Relaxed crystal structures

PbZr3Si4O16 (P-4m2), relaxed in r2SCAN+rVV10:
{"group": "P-4m2", "cell": {"a": 6.63, "c": 6.026}, "sites": [["Pb", "1a", 0, 0, 0], ["Zr", "1c", 0.5, 0.5, 0.5], ["Zr", "2g", 0, 0.5, 0.7481], ["Si", "1d", 0, 0, 0.5], ["Si", "1b", 0.5, 0.5, 0], ["Si", "2g", 0, 0.5, 0.2518], ["O", "4j", 0.3212, 0, 0.9336], ["O", "4j", 0.1876, 0, 0.3266], ["O", "4k", 0.1844, 0.5, 0.4283], ["O", "4k", 0.3166, 0.5, 0.8201]]}

PbTh3Si4O16 (P-4m2), relaxed in r2SCAN+rVV10:
{"group": "P-4m2", "cell": {"a": 7.067, "c": 6.276}, "sites": [["Pb", "1a", 0, 0, 0], ["Th", "1c", 0.5, 0.5, 0.5], ["Th", "2g", 0, 0.5, 0.7508], ["Si", "1d", 0, 0, 0.5], ["Si", "1b", 0.5, 0.5, 0], ["Si", "2g", 0, 0.5, 0.2481], ["O", "4j", 0.3204, 0, 0.9189], ["O", "4j", 0.1735, 0, 0.3256], ["O", "4k", 0.1772, 0.5, 0.4139], ["O", "4k", 0.3225, 0.5, 0.8347]]}

PbTh3Si4O16 (C222), relaxed in r2SCAN+rVV10:
{"group": "C222", "cell": {"a": 9.912, "b": 6.289, "c": 9.995}, "sites": [["Pb", "2a", 0, 0, 0], ["Th", "2c", 0.5, 0, 0.5], ["Th", "4k", 0.25, 0.25, 0.2452], ["Si", "2b", 0, 0.5, 0], ["Si", "2d", 0, 0, 0.5], ["Si", "4k", 0.25, 0.25, 0.7621], ["O", "8l", 0.1594, 0.0805, 0.8491], ["O", "8l", 0.3394, 0.0868, 0.6708], ["O", "8l", 0.0863, 0.3273, 0.0875], ["O", "8l", 0.5899, 0.3335, 0.5877]]}

PbTh3Si4O16 (Cm), relaxed in r2SCAN+rVV10:
{"group": "Cm", "cell": {"a": 9.437, "b": 7.069, "c": 9.433, "beta": 96.73}, "sites": [["Pb", "2a", 0, 0, 0], ["Th", "2a", 0.4994, 0, 0.5014], ["Th", "2a", 0.8741, 0, 0.3742], ["Th", "2a", 0.3763, 0, 0.879], ["Si", "2a", 0.2443, 0, 0.247], ["Si", "2a", 0.7551, 0, 0.7554], ["Si", "2a", 0.6298, 0, 0.1212], ["Si", "2a", 0.1204, 0, 0.6315], ["O", "2a", 0.803, 0, 0.1161], ["O", "2a", 0.1164, 0, 0.8045], ["O", "2a", 0.0712, 0, 0.2486], ["O", "2a", 0.2445, 0, 0.0737], ["O", "4b", 0.0431, 0.321, 0.0416], ["O", "4b", 0.8415, 0.1744, 0.8408], ["O", "2a", 0.2928, 0, 0.6244], ["O", "2a", 0.6222, 0, 0.2939], ["O", "2a", 0.5825, 0, 0.7586], ["O", "2a", 0.7586, 0, 0.5824], ["O", "4b", 0.5408, 0.322, 0.5457], ["O", "4b", 0.3286, 0.1761, 0.3314]]}

ThSiO4 (P21/c), relaxed in r2SCAN+rVV10:
{"group": "P2_1/n", "cell": {"a": 6.768, "b": 6.962, "c": 6.495, "beta": 104.93}, "sites": [["Th", "4e", 0.2825, 0.1548, 0.0994], ["Si", "4e", 0.3022, 0.1629, 0.6128], ["O", "4e", 0.3884, 0.3395, 0.4954], ["O", "4e", 0.4807, 0.1069, 0.8246], ["O", "4e", 0.1199, 0.2149, 0.7227], ["O", "4e", 0.2504, 0.9982, 0.429]]}

PbTh3Si4O16 (P1), relaxed in r2SCAN+rVV10:
{"group": "P1", "cell": {"a": 6.691, "b": 6.934, "c": 6.497, "alpha": 87.26, "beta": 106.18, "gamma": 91.12}, "sites": [["Pb", "1a", 0.2825, 0.1548, 0.0994], ["Th", "1a", 0.7277, 0.8419, 0.8915], ["Th", "1a", 0.2141, 0.6622, 0.4002], ["Th", "1a", 0.7741, 0.3461, 0.6094], ["Si", "1a", 0.3216, 0.1761, 0.615], ["Si", "1a", 0.6987, 0.8542, 0.3805], ["Si", "1a", 0.2013, 0.6587, 0.8944], ["Si", "1a", 0.8052, 0.3315, 0.1245], ["O", "1a", 0.3905, 0.3757, 0.5144], ["O", "1a", 0.6083, 0.6813, 0.509], ["O", "1a", 0.1148, 0.8279, 0.0149], ["O", "1a", 0.9171, 0.1643, 1.0223], ["O", "1a", 0.5394, 0.1207, 0.789], ["O", "1a", 0.5137, 0.9135, 0.163], ["O", "1a", 0.0196, 0.6028, 0.6819], ["O", "1a", 0.9694, 0.3953, 0.3465], ["O", "1a", 0.1553, 0.1967, 0.7538], ["O", "1a", 0.8719, 0.7846, 0.2699], ["O", "1a", 0.3787, 0.7296, 0.7814], ["O", "1a", 0.6077, 0.2814, 0.2211], ["O", "1a", 0.2568, 1.0296, 0.4145], ["O", "1a", 0.7866, 0.0086, 0.5632], ["O", "1a", 0.2494, 0.4881, 0.084], ["O", "1a", 0.752, 0.4987, 0.9337]]}

PbZr3Si4O16 (Cm), relaxed in r2SCAN+rVV10:
{"group": "Cm", "cell": {"a": 8.958, "b": 6.63, "c": 8.962, "beta": 95.46}, "sites": [["Pb", "2a", 0, 0, 0], ["Zr", "2a", 0.4989, 0, 0.4998], ["Zr", "2a", 0.8753, 0, 0.3773], ["Zr", "2a", 0.374, 0, 0.8726], ["Si", "2a", 0.2517, 0, 0.2516], ["Si", "2a", 0.7473, 0, 0.7482], ["Si", "2a", 0.625, 0, 0.126], ["Si", "2a", 0.124, 0, 0.6238], ["O", "2a", 0.8069, 0, 0.129], ["O", "2a", 0.1267, 0, 0.8058], ["O", "2a", 0.071, 0, 0.2593], ["O", "2a", 0.2575, 0, 0.0706], ["O", "4b", 0.0346, 0.3211, 0.0316], ["O", "4b", 0.8349, 0.1869, 0.8355], ["O", "2a", 0.3047, 0, 0.62], ["O", "2a", 0.6215, 0, 0.3063], ["O", "2a", 0.5659, 0, 0.7497], ["O", "2a", 0.7503, 0, 0.5671], ["O", "4b", 0.5337, 0.3158, 0.5369], ["O", "4b", 0.3408, 0.1842, 0.3408]]}

PbZr3Si4O16 (C222), relaxed in r2SCAN+rVV10:
{"group": "C222", "cell": {"a": 9.377, "b": 6.024, "c": 9.384}, "sites": [["Pb", "2a", 0, 0, 0], ["Zr", "2c", 0.5, 0, 0.5], ["Zr", "4k", 0.25, 0.25, 0.2519], ["Si", "2b", 0, 0.5, 0], ["Si", "2d", 0, 0, 0.5], ["Si", "4k", 0.25, 0.25, 0.7475], ["O", "8l", 0.1605, 0.0665, 0.8378], ["O", "8l", 0.3422, 0.0717, 0.6564], ["O", "8l", 0.0935, 0.326, 0.0942], ["O", "8l", 0.592, 0.3207, 0.5912]]}

PbZr3Si4O16 (I-42d), relaxed in r2SCAN+rVV10:
{"group": "I-42d", "cell": {"a": 9.376, "c": 12.054}, "sites": [["Pb", "4a", 0, 0, 0], ["Zr", "4b", 0, 0, 0.5], ["Zr", "8d", 0.748, 0.25, 0.125], ["Si", "8c", 0, 0, 0.2518], ["Si", "8d", 0.2505, 0.25, 0.125], ["O", "16e", 0.1588, 0.1628, 0.0325], ["O", "16e", 0.1593, 0.1559, 0.5366], ["O", "16e", 0.0944, 0.9067, 0.1649], ["O", "16e", 0.0911, 0.9076, 0.6586]]}
